Relaxed structures: I-42m Cu2CdSiTe4(103) on P63mc GaN(10-10)

1 cell of Cu2CdSiTe4(103) on 4 of GaN(10-10), with [010] along [1-210]; the film is strained by +4.0% and −5.0% in the plane and −0.3% along its normal. The learned potential PET-MAD placed the film on the substrate, for up to three pairs of terminations. DFT then relaxed up to 6 Å on each side of the interface, with the rest of the substrate held and the rest of the film rigid, and the same atoms of each slab alone.

The interface (7 Cd, 14 Cu, 56 Ga, 56 N, 7 Si and 28 Te atoms), relaxed in r2SCAN+rVV10:
168
Lattice="-6.3647 0 0 -3.1824 -10.3655 0 0 0 56" pbc="T T F"
N -6.364 -7.141 7.486
N -3.182 -7.141 7.486
N -6.364 -1.958 7.486
N -3.182 -1.958 7.486
Ga -6.366 -5.351 7.75
Ga -3.184 -5.351 7.75
Ga -6.366 -0.168 7.75
Ga -3.184 -0.168 7.75
Ga -7.954 -7.76 8.291
Ga -4.772 -7.76 8.291
Ga -4.772 -2.578 8.291
Ga -1.59 -2.578 8.291
N -7.957 -9.707 8.365
N -4.774 -9.707 8.365
N -4.774 -4.525 8.365
N -1.592 -4.525 8.365
N -7.955 -7.143 10.211
N -4.773 -7.143 10.211
N -4.773 -1.96 10.211
N -1.59 -1.96 10.211
Ga -7.957 -5.203 10.265
Ga -4.774 -5.203 10.265
Ga -4.775 -0.02 10.265
Ga -1.592 -0.02 10.265
N -6.367 -9.719 11.129
N -3.184 -9.719 11.129
Ga -6.364 -7.76 11.119
Ga -3.181 -7.76 11.119
N -6.367 -4.537 11.129
N -3.184 -4.537 11.129
Ga -6.364 -2.577 11.119
Ga -3.181 -2.577 11.119
N -6.365 -7.135 12.967
N -3.182 -7.135 12.967
Ga -6.365 -5.183 12.967
Ga -3.182 -5.183 12.967
N -6.365 -1.953 12.967
N -3.182 -1.953 12.967
Ga -3.182 0 12.967
Ga 0 0 12.967
N -7.956 -9.727 13.886
N -4.774 -9.727 13.886
Ga -7.956 -7.774 13.886
Ga -4.774 -7.774 13.886
N -4.774 -4.544 13.886
N -1.591 -4.544 13.886
Ga -4.774 -2.592 13.886
Ga -1.591 -2.592 13.886
N -7.956 -7.135 15.723
N -4.774 -7.135 15.723
Ga -4.774 -5.183 15.723
Ga -1.591 -5.183 15.723
N -4.774 -1.953 15.723
N -1.591 -1.953 15.723
Ga -4.774 0 15.723
Ga -1.591 0 15.723
N -6.365 -9.727 16.642
N -3.182 -9.727 16.642
Ga -6.365 -7.774 16.642
Ga -3.182 -7.774 16.642
N -6.365 -4.544 16.642
N -3.182 -4.544 16.642
Ga -6.365 -2.592 16.642
Ga -3.182 -2.592 16.642
N -6.365 -7.135 18.479
N -3.182 -7.135 18.479
Ga -6.365 -5.183 18.479
Ga -3.182 -5.183 18.479
N -6.365 -1.953 18.479
N -3.182 -1.953 18.479
Ga -3.182 0 18.479
Ga 0 0 18.479
N -7.956 -9.727 19.398
N -4.774 -9.727 19.398
Ga -7.956 -7.774 19.398
Ga -4.774 -7.774 19.398
N -4.774 -4.544 19.398
N -1.591 -4.544 19.398
Ga -4.774 -2.592 19.398
Ga -1.591 -2.592 19.398
Ga -4.789 -10.355 21.247
N -7.936 -7.133 21.23
N -4.78 -7.132 21.232
Ga -7.953 -5.178 21.236
Ga -4.773 -5.17 21.247
N -4.756 -1.952 21.227
N -1.607 -1.939 21.228
Ga -4.77 -0.004 21.23
N -3.169 -9.714 22.121
Ga -3.174 -7.771 22.1
N -6.375 -4.555 22.143
N -3.168 -4.527 22.136
Ga -6.366 -2.612 22.085
N -6.394 -9.734 22.186
Ga -6.357 -7.783 22.158
Ga -3.177 -2.588 22.168
N -3.171 -7.093 23.907
N -6.362 -1.935 23.872
Ga -0.074 0 23.947
N -6.322 -7.114 24.038
Ga -6.337 -5.149 24.047
Ga -3.201 -5.132 24.012
Ga -6.334 -10.352 24.074
N -3.176 -1.935 24.087
N -4.767 -9.701 24.828
Ga -4.701 -7.851 24.82
Ga -7.965 -7.654 24.82
N -4.767 -4.534 24.844
Ga -4.817 -2.696 24.791
Ga -1.53 -2.629 24.885
N -7.987 -9.646 24.994
N -1.585 -4.561 24.953
Cu -1.905 -5.663 26.569
Si -8.436 -9.884 26.66
Te -6.344 -1.781 27.016
Te -3.316 -7.681 27.299
Te -3.419 -3.901 27.951
Te -6.65 -9.862 28.56
Te -6.539 -5.944 29.175
Cd -2.048 -1.861 29.169
Cu -5.032 -7.955 29.273
Si -4.892 -4.205 29.951
Cu -4.766 -0.009 30.711
Te -6.176 -2.151 30.801
Te -3.496 -8.676 31.163
Cd -7.991 -6.527 31.549
Te -3.492 -4.449 32.065
Cu -1.714 -2.65 32.41
Te -3.206 -0.612 32.679
Si -4.906 -9.022 33.271
Te -6.38 -7.057 33.859
Cu -4.893 -5.014 34.122
Te -6.685 -3.224 34.47
Cd -4.865 -1.108 34.919
Te -3.492 -9.342 35.361
Cu -8.079 -7.543 35.706
Te -3.206 -5.505 35.975
Si -1.723 -3.549 36.567
Te -3.197 -1.584 37.155
Cu -4.893 -9.907 37.418
Te -6.685 -8.117 37.766
Cd -4.865 -6.001 38.215
Te -6.675 -3.869 38.657
Cu -4.896 -2.071 39.002
Te -0.024 -0.033 39.272
Si -8.088 -8.442 39.863
Te -3.197 -6.477 40.451
Cu -1.711 -4.434 40.714
Te -3.503 -2.644 41.062
Cd -1.683 -0.528 41.511
Te -6.675 -8.762 41.953
Cu -4.896 -6.964 42.298
Te -6.388 -4.926 42.568
Si -4.906 -2.969 43.159
Te -6.37 -0.988 43.708
Cu -8.04 -9.325 44.068
Te -3.472 -7.505 44.355
Cd -1.684 -5.376 44.866
Te -3.399 -3.119 45.192
Cu -1.39 -1.448 45.811
Te -6.307 -9.81 45.885
Si -4.952 -7.727 46.431
Cu -5.433 -3.008 46.633
Te -6.164 -5.57 47.008
Cd -8.639 -10.343 47.408
Cu -8.214 -6.695 47.66
Te -0.714 -2.071 48.187
Te -3.63 -8.091 48.538

The strained slab of I-42m Cu2CdSiTe4(103) alone (7 Cd, 14 Cu, 7 Si and 28 Te atoms), relaxed in r2SCAN+rVV10:
56
Lattice="-6.3647 0 0 -3.1824 -10.3655 0 0 0 35.84" pbc="T T F"
Te -6.318 -1.43 6.697
Te -3.29 -7.764 7.613
Si -8.553 -9.921 7.864
Te -3.628 -3.936 8.388
Cu -2.146 -5.908 8.821
Cd -1.72 -1.962 8.85
Te -6.572 -10.024 9.355
Cu -4.798 -8.16 9.653
Te -6.345 -6.176 9.987
Si -4.906 -4.157 10.544
Te -6.407 -2.208 11.128
Cu -4.883 -0.18 11.38
Te -3.467 -8.722 11.767
Cd -8.047 -6.57 12.203
Te -3.496 -4.452 12.647
Cu -1.718 -2.653 12.992
Te -3.209 -0.615 13.262
Si -4.909 -9.024 13.853
Te -6.383 -7.059 14.441
Cu -4.897 -5.016 14.704
Te -6.689 -3.227 15.052
Cd -4.869 -1.11 15.501
Te -3.496 -9.344 15.943
Cu -8.082 -7.546 16.288
Te -3.209 -5.508 16.558
Si -1.727 -3.551 17.149
Te -3.201 -1.587 17.737
Cu -4.896 -9.909 18
Te -6.689 -8.119 18.348
Cd -4.869 -6.003 18.797
Te -6.678 -3.872 19.239
Cu -4.9 -2.073 19.584
Te -0.027 -0.035 19.854
Si -8.092 -8.444 20.445
Te -3.201 -6.479 21.033
Cu -1.714 -4.437 21.297
Te -3.506 -2.647 21.644
Cd -1.686 -0.531 22.093
Te -6.678 -8.765 22.535
Cu -4.9 -6.966 22.88
Te -6.392 -4.928 23.15
Si -4.909 -2.972 23.741
Te -6.374 -0.99 24.29
Cu -8.043 -9.328 24.65
Te -3.475 -7.507 24.937
Cd -1.687 -5.379 25.449
Te -3.403 -3.121 25.774
Cu -1.393 -1.451 26.393
Te -6.311 -9.812 26.467
Si -4.955 -7.73 27.013
Cu -5.437 -3.011 27.215
Te -6.168 -5.572 27.59
Cd -8.643 -10.346 27.99
Cu -8.217 -6.698 28.242
Te -0.718 -2.074 28.769
Te -3.634 -8.093 29.12

The interface (7 Cd, 14 Cu, 56 Ga, 56 N, 7 Si and 28 Te atoms), relaxed in r2SCAN+rVV10:
168
Lattice="-6.3647 0 0 -3.1824 -10.3655 0 0 0 56" pbc="T T F"
N -6.364 -7.141 7.127
N -3.182 -7.141 7.127
N -6.364 -1.958 7.127
N -3.182 -1.958 7.127
Ga -6.366 -5.351 7.391
Ga -3.184 -5.351 7.391
Ga -6.366 -0.168 7.391
Ga -3.184 -0.168 7.391
Ga -7.954 -7.76 7.932
Ga -4.772 -7.76 7.932
Ga -4.772 -2.578 7.932
Ga -1.59 -2.578 7.932
N -7.957 -9.707 8.006
N -4.774 -9.707 8.006
N -4.774 -4.525 8.006
N -1.592 -4.525 8.006
N -7.955 -7.143 9.852
N -4.773 -7.143 9.852
Ga -7.957 -5.203 9.906
Ga -4.774 -5.203 9.906
N -4.773 -1.96 9.852
N -1.59 -1.96 9.852
Ga -4.775 -0.02 9.906
Ga -1.592 -0.02 9.906
N -6.367 -9.719 10.77
N -3.184 -9.719 10.77
Ga -6.364 -7.76 10.76
Ga -3.181 -7.76 10.76
N -6.367 -4.537 10.77
N -3.184 -4.537 10.77
Ga -6.364 -2.577 10.76
Ga -3.181 -2.577 10.76
N -6.365 -7.135 12.609
N -3.182 -7.135 12.609
Ga -6.365 -5.183 12.609
Ga -3.182 -5.183 12.609
N -6.365 -1.953 12.609
N -3.182 -1.953 12.609
Ga -3.182 0 12.609
Ga 0 0 12.609
N -7.956 -9.727 13.527
N -4.774 -9.727 13.527
Ga -7.956 -7.774 13.527
Ga -4.774 -7.774 13.527
N -4.774 -4.544 13.527
N -1.591 -4.544 13.527
Ga -4.774 -2.592 13.527
Ga -1.591 -2.592 13.527
N -7.956 -7.135 15.365
N -4.774 -7.135 15.365
Ga -4.774 -5.183 15.365
Ga -1.591 -5.183 15.365
N -4.774 -1.953 15.365
N -1.591 -1.953 15.365
Ga -4.774 0 15.365
Ga -1.591 0 15.365
N -6.365 -9.727 16.283
N -3.182 -9.727 16.283
Ga -6.365 -7.774 16.283
Ga -3.182 -7.774 16.283
N -6.365 -4.544 16.283
N -3.182 -4.544 16.283
Ga -6.365 -2.592 16.283
Ga -3.182 -2.592 16.283
N -6.365 -7.135 18.121
N -3.182 -7.135 18.121
Ga -6.365 -5.183 18.121
Ga -3.182 -5.183 18.121
N -6.365 -1.953 18.121
N -3.182 -1.953 18.121
Ga -3.182 0 18.121
Ga 0 0 18.121
N -7.956 -9.727 19.039
N -4.774 -9.727 19.039
Ga -7.956 -7.774 19.039
Ga -4.774 -7.774 19.039
N -4.774 -4.544 19.039
N -1.591 -4.544 19.039
Ga -4.774 -2.592 19.039
Ga -1.591 -2.592 19.039
Ga -4.781 -10.354 20.888
N -7.943 -7.131 20.87
N -4.777 -7.122 20.865
Ga -4.78 -5.163 20.886
Ga -1.591 -5.176 20.881
N -4.764 -1.955 20.887
N -1.592 -1.942 20.878
Ga -4.77 -0.001 20.876
Ga -3.186 -7.787 21.73
N -6.379 -9.733 21.8
N -3.173 -9.727 21.764
Ga -6.35 -7.789 21.766
N -6.376 -4.546 21.796
N -3.179 -4.53 21.773
Ga -6.373 -2.602 21.771
Ga -3.163 -2.59 21.796
Ga -3.218 -10.348 23.639
N -6.336 -7.101 23.644
N -3.186 -7.098 23.553
Ga -3.211 -5.147 23.645
N -6.366 -1.936 23.622
Ga -6.341 -10.348 23.71
Ga -6.358 -5.148 23.696
N -3.151 -1.938 23.704
Ga -7.959 -7.827 24.263
Ga -4.775 -2.721 24.305
N -7.972 -9.681 24.525
N -4.768 -9.711 24.465
Ga -4.747 -7.864 24.452
N -4.776 -4.528 24.508
N -1.618 -4.542 24.537
Ga -1.55 -2.627 24.598
Cu -1.808 -5.523 26.169
Cd -8.557 -9.861 26.68
Te -3.632 -7.281 26.814
Te -0.754 -1.666 27.059
Cu -5.528 -3.216 28.15
Te -6.675 -5.424 28.174
Si -5.287 -7.444 28.714
Te -6.726 -9.514 28.932
Cu -1.919 -1.107 29.302
Te -3.706 -2.898 29.806
Cd -2.094 -5.132 30.312
Te -3.794 -7.317 30.748
Cu -8.288 -9.1 30.927
Te -0.322 -0.711 31.261
Si -5.211 -2.684 31.872
Te -6.685 -4.649 32.459
Cu -5.199 -6.692 32.723
Te -6.991 -8.482 33.071
Cd -1.988 -0.232 33.519
Te -3.798 -2.364 33.962
Cu -2.02 -4.163 34.306
Te -3.512 -6.2 34.576
Si -8.394 -8.157 35.168
Te -3.503 -10.122 35.755
Cu -5.199 -1.799 36.019
Te -6.991 -3.589 36.367
Cd -5.171 -5.705 36.815
Te -6.98 -7.836 37.258
Cu -5.202 -9.635 37.602
Te -3.512 -1.308 37.872
Si -2.029 -3.264 38.464
Te -3.503 -5.229 39.051
Cu -8.381 -7.271 39.315
Te -3.809 -9.062 39.663
Cd -5.171 -0.812 40.111
Te -6.98 -2.943 40.554
Cu -5.202 -4.742 40.898
Te -6.694 -6.78 41.168
Si -5.211 -8.737 41.76
Te -3.503 -0.336 42.347
Cu -2.016 -2.379 42.611
Te -3.809 -4.169 42.959
Cd -1.988 -6.285 43.407
Te -3.772 -8.439 43.843
Cu -8.376 -10.259 44.219
Te -6.712 -1.927 44.487
Si -5.214 -3.875 45.063
Te -6.636 -5.903 45.601
Cu -5.087 -7.886 45.969
Te -6.884 -9.747 46.25
Cu -2.445 -5.604 46.76
Cd -2.031 -1.68 46.768
Te -3.954 -3.656 47.222
Si -8.837 -9.602 47.772
Te -3.591 -7.454 48.005
Te -6.58 -1.156 48.885

The strained slab of I-42m Cu2CdSiTe4(103) alone (7 Cd, 14 Cu, 7 Si and 28 Te atoms), relaxed in r2SCAN+rVV10:
56
Lattice="-6.3647 0 0 -3.1824 -10.3655 0 0 0 35.84" pbc="T T F"
Te -3.902 -7.782 6.727
Te -1.022 -1.751 7.058
Cu -2.141 -6.36 7.587
Cd -8.939 -10.058 7.864
Te -6.46 -5.249 8.246
Cu -5.751 -2.681 8.623
Si -5.26 -7.427 8.83
Te -6.614 -9.508 9.383
Cu -1.692 -1.155 9.439
Te -3.709 -2.82 10.049
Cd -1.976 -5.075 10.396
Te -3.774 -7.203 10.903
Cu -8.354 -9.027 11.193
Te -0.323 -0.686 11.536
Si -5.209 -2.665 12.106
Te -6.683 -4.63 12.693
Cu -5.197 -6.672 12.957
Te -6.989 -8.462 13.305
Cd -1.986 -0.213 13.753
Te -3.796 -2.344 14.196
Cu -2.018 -4.143 14.54
Te -3.509 -6.181 14.81
Si -8.392 -8.137 15.402
Te -3.501 -10.102 15.989
Cu -5.197 -1.779 16.253
Te -6.989 -3.569 16.601
Cd -5.169 -5.685 17.049
Te -6.978 -7.817 17.492
Cu -5.2 -9.616 17.836
Te -3.509 -1.288 18.106
Si -2.027 -3.244 18.698
Te -3.501 -5.209 19.285
Cu -8.379 -7.252 19.549
Te -3.807 -9.042 19.897
Cd -5.168 -0.793 20.345
Te -6.978 -2.924 20.788
Cu -5.2 -4.723 21.132
Te -6.692 -6.761 21.402
Si -5.209 -8.717 21.994
Te -3.501 -0.316 22.581
Cu -2.014 -2.359 22.845
Te -3.807 -4.149 23.193
Cd -1.986 -6.265 23.641
Te -3.77 -8.419 24.076
Cu -8.374 -10.239 24.453
Te -6.71 -1.907 24.721
Si -5.212 -3.855 25.297
Te -6.633 -5.883 25.835
Cu -5.085 -7.866 26.203
Te -6.882 -9.727 26.484
Cu -2.443 -5.584 26.994
Cd -2.028 -1.66 27.002
Te -3.952 -3.636 27.456
Si -8.835 -9.582 28.006
Te -3.589 -7.435 28.239
Te -6.577 -1.136 29.118
